Relaxed crystal structures

CsNa5As2 (Immm), relaxed in r2SCAN+rVV10:
{"group": "Immm", "cell": {"a": 5.014, "b": 8.831, "c": 11.752}, "sites": [["Cs", "2a", 0, 0, 0], ["Na", "2d", 0.5, 0, 0.5], ["Na", "8l", 0, 0.1766, 0.3029], ["As", "4j", 0.5, 0, 0.2611]]}

Ge5As2Te (Imm2), relaxed in r2SCAN+rVV10:
{"group": "Imm2", "cell": {"a": 3.926, "b": 11.92, "c": 16.883}, "sites": [["Ge", "2a", 0, 0, 0.6667], ["Ge", "4d", 0, 0.329, 0.6751], ["Ge", "4d", 0, 0.327, -0.0008], ["Ge", "4d", 0, 0.3276, 0.3345], ["Ge", "2b", 0, 0.5, 0.253], ["Ge", "4d", 0, 0.1694, 0.5843], ["Te", "2b", 0, 0.5, 0.5797], ["Te", "2b", 0, 0.5, 0.9056], ["As", "4d", 0, 0.15, 0.9242], ["As", "4d", 0, 0.1483, 0.2635]]}

Ge5As2Te (C2/m), relaxed in r2SCAN+rVV10:
{"group": "C2/m", "cell": {"a": 22.079, "b": 3.885, "c": 9.7, "beta": 104.34}, "sites": [["Ge", "4i", 0.0554, 0, 0.996], ["Ge", "4i", 0.0541, 0, 0.7418], ["Ge", "4i", 0.1575, 0, 0.6915], ["Ge", "4i", 0.608, 0, 0.3471], ["Ge", "4i", 0.5011, 0, 0.3748], ["As", "4i", 0.1736, 0, 0.4508], ["As", "4i", 0.62, 0, 0.1018], ["Te", "4i", 0.725, 0, 0.8266]]}

ZnGe5As2 (P-4m2), relaxed in r2SCAN+rVV10:
{"group": "P-4m2", "cell": {"a": 3.992, "c": 11.288}, "sites": [["Zn", "1a", 0, 0, 0], ["As", "2g", 0, 0.5, 0.121], ["Ge", "2f", 0.5, 0.5, 0.2498], ["Ge", "2g", 0, 0.5, 0.6255], ["Ge", "1d", 0, 0, 0.5]]}

ZnGe5As2 (I-42d), no spin, relaxed in r2SCAN+rVV10:
{"group": "I-42d", "cell": {"a": 11.29, "c": 22.563}, "sites": [["Zn", "16e", 0.1335, 0.1253, 0.0639], ["As", "16e", 0.2457, -0.0039, -0.0015], ["As", "8c", 0, 0, 0.1223], ["As", "8d", 0.2544, 0.25, 0.125], ["Ge", "16e", 0.1209, 0.1278, 0.5628], ["Ge", "16e", 0.2511, 0.004, 0.5011], ["Ge", "8c", 0, 0, 0.3743], ["Ge", "8d", 0.7582, 0.25, 0.125], ["Ge", "16e", 0.6287, 0.1244, 0.0622], ["Ge", "16e", 0.8819, 0.378, 0.0613]]}

ZnGe5As2 (P2), relaxed in r2SCAN+rVV10:
{"group": "P2", "cell": {"a": 5.653, "b": 5.657, "c": 33.723, "beta": 90.03}, "sites": [["As", "1a", 0, 0.25, 0], ["As", "1c", 0.5, 0.7481, 0], ["Zn", "2e", 0.2493, -0.0017, 0.0414], ["Ge", "2e", 0.7502, 0.499, 0.0413], ["As", "2e", -0.0022, 0.7493, 0.0829], ["As", "2e", 0.5019, 0.2482, 0.0824], ["Zn", "2e", 0.2513, 0.4976, 0.1233], ["Ge", "2e", 0.7486, -0.0003, 0.1244], ["As", "2e", 0.006, 0.2465, 0.1652], ["As", "2e", 0.4956, 0.7486, 0.1653], ["Zn", "2e", 0.7518, 0.4989, 0.205], ["Ge", "2e", 0.2558, 0.0037, 0.2079], ["As", "2e", 0, 0.742, 0.248], ["Ge", "2e", 0.5086, 0.2627, 0.247], ["Ge", "2e", 0.7458, 0.0009, 0.2899], ["Ge", "2e", 0.2531, 0.4937, 0.2911], ["Ge", "2e", -0.004, 0.2485, 0.3323], ["Ge", "2e", 0.5025, 0.7462, 0.3323], ["Ge", "2e", 0.2513, -0.0006, 0.3738], ["Ge", "2e", 0.7484, 0.4964, 0.3746], ["Ge", "2e", 0.0011, 0.7482, 0.4159], ["Ge", "2e", 0.4988, 0.2474, 0.4164], ["Ge", "2e", 0.7502, -0.0027, 0.458], ["Ge", "2e", 0.2496, 0.498, 0.4581], ["Ge", "1b", 0, 0.248, 0.5], ["Ge", "1d", 0.5, 0.7473, 0.5]]}

Na5AuAs2 (P63/mmc), relaxed in r2SCAN:
{"group": "P6_3/mmc", "cell": {"a": 5.068, "c": 17.865}, "sites": [["Au", "2c", "1/3", "2/3", 0.25], ["Na", "2d", "2/3", "1/3", 0.25], ["Na", "4e", 0, 0, 0.1395], ["Na", "4f", "2/3", "1/3", 0.052], ["As", "4f", "1/3", "2/3", 0.1125]]}

Na5AuAs2 (R-3m), relaxed in r2SCAN:
{"group": "R-3m", "cell": {"a": 5.018, "c": 25.596}, "sites": [["Au", "3a", 0, 0, 0], ["As", "6c", 0, 0, 0.0967], ["Na", "6c", 0, 0, 0.2182], ["Na", "6c", 0, 0, 0.3769], ["Na", "3b", 0, 0, 0.5]]}

Na5AgAs2 (R-3m), relaxed in r2SCAN:
{"group": "R-3m", "cell": {"a": 5.023, "c": 25.856}, "sites": [["Ag", "3a", 0, 0, 0], ["As", "6c", 0, 0, 0.0965], ["Na", "6c", 0, 0, 0.2175], ["Na", "6c", 0, 0, 0.3798], ["Na", "3b", 0, 0, 0.5]]}

Na5AuAs2 (R-3m), relaxed in r2SCAN+rVV10:
{"group": "R-3m", "cell": {"a": 4.992, "c": 25.459}, "sites": [["Au", "3a", 0, 0, 0], ["As", "6c", 0, 0, 0.0971], ["Na", "6c", 0, 0, 0.2184], ["Na", "6c", 0, 0, 0.3767], ["Na", "3b", 0, 0, 0.5]]}
